Relaxed crystal structures

NbGe (Pnma), relaxed in PBEsol:
{"group": "Pnma", "cell": {"a": 6.235, "b": 4.179, "c": 5.037}, "sites": [["Nb", "4c", 0.1808, 0.25, 0.1499], ["Ge", "4c", 0.0476, 0.25, 0.6594]]}

MgGe (P4/mmm), relaxed in PBEsol:
{"group": "P4/mmm", "cell": {"a": 3.095, "c": 3.906}, "sites": [["Ge", "1a", 0, 0, 0], ["Mg", "1d", 0.5, 0.5, 0.5]]}
